Relaxed structures: P63/mmc Zr2InN(0001) on F-43m BN(111)A

7 cells of Zr2InN(0001) on 12 of BN(111)A, with [5-4-10] along [2-1-1]; the film is strained by +1.8% and +1.8% in the plane and −1.5% along its normal. The learned potential PET-MAD placed the film on the substrate, for up to three pairs of terminations. DFT then relaxed up to 6 Å on each side of the interface, with the rest of the substrate held and the rest of the film rigid, and the same atoms of each slab alone.

The interface (108 B, 14 In, 122 N and 28 Zr atoms), relaxed in r2SCAN+rVV10:
272
Lattice="7.6592 4.422 0 -7.6592 4.422 0 0 0 46.08" pbc="T T F"
N 0.009 0.008 7.098
N 1.276 2.204 7.101
N -5.114 4.429 7.099
N -2.544 4.43 7.098
N -0.008 4.429 7.099
N 2.562 4.43 7.098
N 5.098 4.429 7.099
N -1.277 6.626 7.101
N 3.829 6.625 7.101
B 1.278 0.739 7.516
B -1.275 5.161 7.516
B 3.831 5.161 7.516
B -4.854 3.095 7.6
B -2.804 3.096 7.596
B 0.252 3.095 7.6
B 2.302 3.096 7.596
B 5.358 3.095 7.6
B -3.829 4.871 7.599
B 1.277 4.871 7.599
B 6.383 4.871 7.599
B -0.251 7.518 7.596
N -1.275 0.761 9.127
N -2.53 2.936 9.127
N -0.02 2.936 9.127
N 2.576 2.936 9.127
N 5.086 2.936 9.127
N -3.828 5.183 9.127
N 1.278 5.183 9.127
N 0.023 7.358 9.127
N 2.533 7.358 9.127
N 1.278 0.737 9.169
N -1.276 5.159 9.169
N 3.831 5.159 9.169
B 0.012 1.468 9.648
B -6.381 3.698 9.648
B -1.275 3.698 9.648
B 3.831 3.698 9.648
B -5.116 5.889 9.648
B -2.541 5.89 9.648
B -0.01 5.889 9.648
B 2.566 5.89 9.648
B 5.096 5.889 9.648
B -3.828 3.685 9.667
B 1.279 3.685 9.667
B -1.274 8.107 9.667
N -2.553 1.474 11.211
N 0 1.474 11.211
N 2.553 1.474 11.211
N -6.383 3.685 11.211
N -3.83 3.685 11.211
N -1.277 3.685 11.211
N 1.276 3.685 11.211
N 3.83 3.685 11.211
N 6.383 3.685 11.211
N -2.553 5.896 11.211
N 0 5.896 11.211
N 2.553 5.896 11.211
B 0 0 11.732
B -3.83 2.211 11.732
B -1.276 2.211 11.732
B 1.276 2.211 11.732
B 3.83 2.211 11.732
B -5.106 4.422 11.732
B -2.553 4.422 11.732
B 0 4.422 11.732
B 2.553 4.422 11.732
B 5.106 4.422 11.732
B -1.276 6.633 11.732
B 1.276 6.633 11.732
N 0 0 13.296
N -3.83 2.211 13.296
N -1.276 2.211 13.296
N 1.276 2.211 13.296
N 3.83 2.211 13.296
N -5.106 4.422 13.296
N -2.553 4.422 13.296
N 0 4.422 13.296
N 2.553 4.422 13.296
N 5.106 4.422 13.296
N -1.276 6.633 13.296
N 1.276 6.633 13.296
B -1.276 0.737 13.817
B 1.276 0.737 13.817
B -5.106 2.948 13.817
B -2.553 2.948 13.817
B 0 2.948 13.817
B 2.553 2.948 13.817
B 5.106 2.948 13.817
B -3.83 5.159 13.817
B -1.277 5.159 13.817
B 1.276 5.159 13.817
B 3.83 5.159 13.817
B 0 7.37 13.817
N -1.276 0.737 15.38
N 1.276 0.737 15.38
N -5.106 2.948 15.38
N -2.553 2.948 15.38
N 0 2.948 15.38
N 2.553 2.948 15.38
N 5.106 2.948 15.38
N -3.83 5.159 15.38
N -1.277 5.159 15.38
N 1.276 5.159 15.38
N 3.83 5.159 15.38
N 0 7.37 15.38
B -2.553 1.474 15.902
B 0 1.474 15.902
B 2.553 1.474 15.902
B -6.383 3.685 15.902
B -3.83 3.685 15.902
B -1.277 3.685 15.902
B 1.276 3.685 15.902
B 3.83 3.685 15.902
B 6.383 3.685 15.902
B -2.553 5.896 15.902
B 0 5.896 15.902
B 2.553 5.896 15.902
N -2.553 1.474 17.465
N 0 1.474 17.465
N 2.553 1.474 17.465
N -6.383 3.685 17.465
N -3.83 3.685 17.465
N -1.277 3.685 17.465
N 1.276 3.685 17.465
N 3.83 3.685 17.465
N 6.383 3.685 17.465
N -2.553 5.896 17.465
N 0 5.896 17.465
N 2.553 5.896 17.465
B 0 0 17.986
B -3.83 2.211 17.986
B -1.276 2.211 17.986
B 1.276 2.211 17.986
B 3.83 2.211 17.986
B -5.106 4.422 17.986
B -2.553 4.422 17.986
B 0 4.422 17.986
B 2.553 4.422 17.986
B 5.106 4.422 17.986
B -1.276 6.633 17.986
B 1.276 6.633 17.986
N 0 0 19.55
N -3.83 2.211 19.55
N -1.276 2.211 19.55
N 1.276 2.211 19.55
N 3.83 2.211 19.55
N -5.106 4.422 19.55
N -2.553 4.422 19.55
N 0 4.422 19.55
N 2.553 4.422 19.55
N 5.106 4.422 19.55
N -1.276 6.633 19.55
N 1.276 6.633 19.55
B -1.276 0.737 20.071
B 1.276 0.737 20.071
B -5.106 2.948 20.071
B -2.553 2.948 20.071
B 0 2.948 20.071
B 2.553 2.948 20.071
B 5.106 2.948 20.071
B -3.83 5.159 20.071
B -1.277 5.159 20.071
B 1.276 5.159 20.071
B 3.83 5.159 20.071
B 0 7.37 20.071
N 1.273 0.736 21.618
N -2.553 2.95 21.633
N -0.002 2.949 21.628
N 5.105 2.95 21.628
N 2.554 2.958 21.645
N -3.822 5.156 21.611
N -1.274 5.165 21.635
N 6.372 5.16 21.627
N 0.001 7.362 21.641
N 2.55 7.365 21.628
N 1.271 5.154 21.669
N 3.83 5.162 21.659
B -0.014 1.48 22.139
B -3.826 3.676 22.119
B 6.376 3.686 22.146
B -5.089 5.904 22.099
B 1.27 8.101 22.123
B -2.555 1.486 22.169
B -1.273 3.691 22.153
B 1.264 3.669 22.186
B 3.843 3.689 22.179
B -2.548 5.902 22.151
B -0.009 5.888 22.183
B 2.546 5.895 22.189
N -5.071 5.871 23.65
N -0.01 1.463 23.675
N -6.384 3.699 23.73
N -3.847 3.68 23.704
N -1.272 3.683 23.706
N 6.383 3.69 23.696
N -2.557 5.908 23.701
N -2.556 1.496 23.766
N 1.269 3.629 23.788
N 3.845 3.684 23.784
N -0.017 5.889 23.808
N 2.536 5.893 23.769
B -5.111 4.411 23.924
B -0.022 0.014 24.175
B -1.248 2.213 24.237
B -2.548 4.439 24.242
B -0.014 4.383 24.246
B -3.8 6.62 24.245
B 1.293 2.041 24.259
B 2.538 4.403 24.306
B 5.156 4.458 24.27
B 3.799 6.638 24.296
B -1.311 6.667 24.256
B 1.248 6.651 24.328
N 1.418 1.438 25.681
N -2.595 4.435 25.712
N 2.525 4.385 25.785
Zr -0.009 0.041 26.654
Zr -2.296 2.563 26.663
Zr 4.317 3.736 26.712
Zr -4.401 5.16 26.713
Zr -1.134 5.638 26.719
Zr 1.056 3.19 26.778
Zr 2.242 6.227 26.779
N -0.421 1.856 28.013
N -5.884 3.84 27.981
N 4.007 5.629 28.013
N -1.446 7.57 27.999
N 2.862 2.532 28.063
N 0.726 5.09 28.054
N -2.562 4.425 28.229
Zr -4.036 3.169 29.212
Zr -0.742 3.772 29.23
Zr 5.806 5.032 29.195
Zr -2.91 6.324 29.243
Zr 0.35 6.955 29.196
Zr 1.434 1.256 29.255
Zr 2.54 4.414 29.278
In -2.21 2.525 31.681
In 1.072 3.156 31.681
In 4.355 3.788 31.681
In 7.637 4.42 31.681
In -4.398 5.052 31.681
In -1.116 5.683 31.681
In 2.167 6.315 31.681
Zr 1.437 1.262 34.121
Zr -4.034 3.157 34.121
Zr -0.751 3.789 34.121
Zr 2.531 4.421 34.121
Zr 5.814 5.052 34.121
Zr -2.94 6.316 34.121
Zr 0.343 6.948 34.121
N -0.386 1.894 35.361
N 2.896 2.526 35.361
N -5.857 3.789 35.361
N -2.575 4.421 35.361
N 0.708 5.053 35.361
N 3.99 5.684 35.361
N -1.481 7.579 35.361
Zr -2.21 2.523 36.561
Zr 1.072 3.155 36.561
Zr 4.355 3.787 36.561
Zr 7.637 4.418 36.561
Zr -4.399 5.05 36.561
Zr -1.116 5.682 36.561
Zr 2.166 6.314 36.561
In 1.423 1.265 39.03
In -4.048 3.16 39.03
In -0.765 3.792 39.03
In 2.517 4.424 39.03
In 5.8 5.055 39.03
In -2.954 6.319 39.03
In 0.329 6.951 39.03

The strained slab of P63/mmc Zr2InN(0001) alone (14 In, 14 N and 28 Zr atoms), relaxed in r2SCAN+rVV10:
56
Lattice="7.6592 4.422 0 -7.6592 4.422 0 0 0 25.6" pbc="T T F"
Zr -2.574 2.027 6.709
Zr 0.708 2.659 6.709
Zr 3.991 3.291 6.709
Zr -4.763 4.554 6.709
Zr -1.48 5.186 6.709
Zr 1.802 5.817 6.709
Zr -0.386 8.344 6.709
N -0.74 1.402 7.93
N 2.543 2.033 7.93
N -2.928 3.928 7.93
N 0.354 4.56 7.93
N 3.637 5.192 7.93
N -1.834 7.087 7.93
N 1.449 7.719 7.93
Zr 1.086 0.771 9.119
Zr -4.385 2.666 9.119
Zr -1.102 3.298 9.119
Zr 2.18 3.929 9.119
Zr 5.463 4.561 9.119
Zr -3.291 5.824 9.119
Zr -0.008 6.456 9.119
In -2.564 2.042 11.571
In 0.719 2.674 11.571
In 4.001 3.305 11.571
In -4.752 4.569 11.571
In -1.47 5.2 11.571
In 1.813 5.832 11.571
In -0.375 8.359 11.571
Zr 1.084 0.779 14.011
Zr -4.387 2.674 14.011
Zr -1.105 3.306 14.011
Zr 2.178 3.938 14.011
Zr 5.46 4.57 14.011
Zr -3.293 5.833 14.011
Zr -0.011 6.465 14.011
N -0.74 1.411 15.251
N 2.543 2.043 15.251
N -2.928 3.938 15.251
N 0.354 4.57 15.251
N 3.637 5.202 15.251
N -1.834 7.097 15.251
N 1.448 7.728 15.251
Zr -2.564 2.041 16.451
Zr 0.719 2.672 16.451
Zr 4.001 3.304 16.451
Zr -4.752 4.567 16.451
Zr -1.47 5.199 16.451
Zr 1.813 5.831 16.451
Zr -0.376 8.358 16.451
In 1.07 0.782 18.92
In -4.401 2.677 18.92
In -1.119 3.309 18.92
In 2.164 3.941 18.92
In 5.446 4.572 18.92
In -3.307 5.836 18.92
In -0.025 6.468 18.92
